Relaxed point defects in GeZn2O4 (Fd-3m)

Each is one defect in a periodic cell, named by the atoms that it adds and removes. Nearby atoms may have rearranged, and its site needn't be the most stable one. Unless it was free, the lattice is the bulk crystal's, which may come from another functional.

One interstitial H atom (Ge12HO48Zn24, charge +1), loosely relaxed in r2SCAN:
85
Lattice="-8.3287 -4.1644 4.1644 -4.1644 4.1644 8.3287 -4.1644 8.3287 -4.1644" pbc="T T T"
O -6.258 6.245 -2.078
Zn -4.171 6.227 -2.08
O -10.419 4.133 -0.058
O -4.149 2.089 0.028
Zn -2.096 2.089 -0.012
Zn -8.311 4.166 -0.013
O -6.222 4.184 0.022
O -8.339 6.244 0.015
Zn -6.229 6.254 0.002
O -4.133 6.261 0.001
O -6.247 8.335 0.005
Ge -11.559 5.096 0.896
Ge -7.276 1.04 1.039
Ge -7.295 9.361 1.029
O -12.526 4.136 2.036
Zn -10.396 0 2.081
O -8.313 0.008 2.077
O -4.183 -0.015 2.098
Zn -2.113 -0.006 2.077
O -10.403 2.087 2.077
O -6.244 2.07 2.083
Zn -4.143 2.077 2.1
O -2.044 2.078 2.092
O -8.317 4.169 2.067
Zn -6.225 4.159 2.088
O -4.138 4.173 2.074
O -10.47 6.023 2.06
Zn -8.255 6.262 2.083
O -6.21 6.261 2.086
O -8.339 8.322 2.072
H -10.436 5.294 2.783
Ge -5.211 -1.055 3.133
Ge -9.339 3.109 3.089
Ge -5.175 7.291 3.117
O -10.388 4.269 4.01
O -8.349 -2.087 4.12
Zn -12.492 4.178 4.147
O -6.22 8.319 4.148
O -8.333 10.428 4.146
O -10.407 0.01 4.168
Zn -8.327 0.007 4.155
O -6.244 -0.047 4.204
O -8.334 2.094 4.155
Zn -6.246 2.083 4.152
O -4.167 2.074 4.17
O -6.26 4.188 4.16
Zn -4.157 4.165 4.155
O -12.43 6.257 4.165
O -8.357 6.265 4.155
O -10.402 8.391 4.163
Zn -8.284 8.362 4.151
Zn -10.376 6.442 4.453
Ge -11.439 1.047 5.202
Ge -7.3 5.217 5.189
Ge -11.467 9.4 5.213
O -8.286 -0.031 6.246
O -10.397 2.1 6.215
Zn -8.324 2.086 6.24
O -6.251 2.106 6.231
O -12.472 4.16 6.237
Zn -10.41 4.161 6.243
O -8.352 4.19 6.213
O -4.172 4.162 6.241
O -14.587 6.223 6.228
O -6.266 6.249 6.22
O -12.472 8.323 6.229
Zn -6.234 0.046 6.263
Zn -12.524 6.223 6.275
O -8.335 8.313 6.254
O -10.407 6.249 6.379
Ge -9.333 -1.055 7.285
Ge -5.214 3.128 7.269
Ge -9.338 7.312 7.35
O -10.379 -0.014 8.301
O -12.473 2.085 8.309
Zn -10.397 2.081 8.325
O -8.323 2.088 8.321
O -10.415 4.162 8.338
Zn -8.342 4.174 8.322
O -6.249 4.161 8.307
Zn -14.563 6.233 8.321
O -12.486 6.245 8.345
Zn -10.406 -0.015 10.365
Zn -12.5 2.091 10.369
O -10.401 2.075 10.42

One interstitial H atom (Ge12HO48Zn24, charge -1), loosely relaxed in r2SCAN:
85
Lattice="-8.3287 -4.1644 4.1644 -4.1644 4.1644 8.3287 -4.1644 8.3287 -4.1644" pbc="T T T"
O -6.253 6.226 -2.098
Zn -4.162 6.248 -2.088
Zn -6.237 8.329 -2.086
O -4.178 2.105 0.007
Zn -2.073 2.081 0.002
H -12.492 4.165 0.002
O -10.281 4.159 0
Zn -8.292 4.157 -0.008
O -6.241 4.158 -0.002
O -4.168 6.226 0.017
O -8.318 6.264 -0.01
Zn -6.249 6.255 -0.004
O -6.264 8.334 0.013
Ge -11.556 5.105 0.938
Ge -7.281 1.046 1.046
Ge -7.304 9.36 1.046
O -10.489 6.178 2.004
Zn -10.41 0 2.084
O -8.323 0.018 2.07
O -4.172 -0.004 2.103
O -10.392 2.088 2.102
O -6.248 2.076 2.088
Zn -4.156 2.075 2.089
O -2.063 2.104 2.092
O -8.318 4.15 2.106
Zn -6.248 4.164 2.088
O -4.158 4.172 2.081
Zn -8.393 6.218 2.052
O -6.248 6.253 2.087
Zn -10.41 8.329 2.084
O -8.335 8.302 2.06
O -12.494 4.159 2.213
Ge -5.207 -1.029 3.143
Ge -9.359 3.124 3.134
Ge -5.208 7.285 3.12
Zn -4.154 4.174 4.133
Zn -10.442 6.217 4.101
O -8.331 -1.946 4.164
O -10.424 0.018 4.171
O -6.221 0.03 4.173
Zn -8.326 0.05 4.169
O -8.315 2.101 4.179
Zn -6.215 2.114 4.231
O -4.152 2.068 4.157
Zn -12.501 4.157 4.202
O -10.388 4.15 4.176
O -6.266 4.182 4.157
O -8.341 6.231 4.153
O -12.504 6.263 4.176
O -10.434 8.301 4.159
Zn -8.331 8.283 4.164
O -6.232 8.313 4.161
O -8.325 10.279 4.169
Ge -11.448 1.046 5.213
Ge -7.297 5.208 5.197
Ge -11.448 9.36 5.19
O -4.16 4.172 6.122
O -10.406 2.076 6.246
Zn -10.406 4.164 6.246
O -8.337 4.182 6.227
O -14.592 6.226 6.241
O -6.264 6.243 6.231
Zn -12.498 6.255 6.245
O -10.407 6.253 6.246
O -12.481 8.334 6.23
O -8.321 0.031 6.273
Zn -8.263 2.114 6.279
O -6.167 2.154 6.327
O -12.496 4.158 6.253
Zn -14.58 8.329 6.257
O -8.333 8.312 6.263
Ge -9.351 -1.029 7.287
Ge -9.374 7.285 7.287
Ge -5.1 3.226 7.393
O -10.391 -0.003 8.321
O -12.487 2.105 8.316
Zn -10.405 2.074 8.337
O -8.336 2.068 8.342
O -10.413 4.172 8.336
Zn -8.361 4.174 8.34
O -6.372 4.171 8.334
Zn -14.582 6.248 8.331
O -12.477 6.226 8.326
Zn -12.492 2.082 10.421
O -10.402 2.104 10.431
